Relaxed structures from a DFT study of gaseous TiFCl2; name: dichlorofluorotitanium

They can include metastable forms and fragments. An ion may have rearranged or come apart. Learned potentials proposed many of the starting structures.

The neutral form of TiFCl2 (2 Cl, 1 F and 1 Ti atoms, doublet), relaxed in ωB97X-D3(BJ):
4
pbc="F F F"
Ti -0.025 0.045 -0.1
F -0.413 0.784 -1.649
Cl -1.544 -0.047 1.491
Cl 1.983 -0.782 0.258

The cation of TiFCl2 (2 Cl, 1 F and 1 Ti atoms, charge +1, singlet), relaxed in ωB97X-D3(BJ):
4
pbc="F F F"
Ti -0.151 -0.254 -0.282
F -0.248 1.059 -1.352
Cl -1.413 -0.062 1.377
Cl 1.813 -0.744 0.257

The anion of TiFCl2 (2 Cl, 1 F and 1 Ti atoms, charge -1, triplet), relaxed in ωB97X-D3(BJ):
4
pbc="F F F"
Ti -0.04 0.061 -0.158
F -0.468 0.74 -1.829
Cl -1.593 -0.016 1.618
Cl 2.101 -0.785 0.369
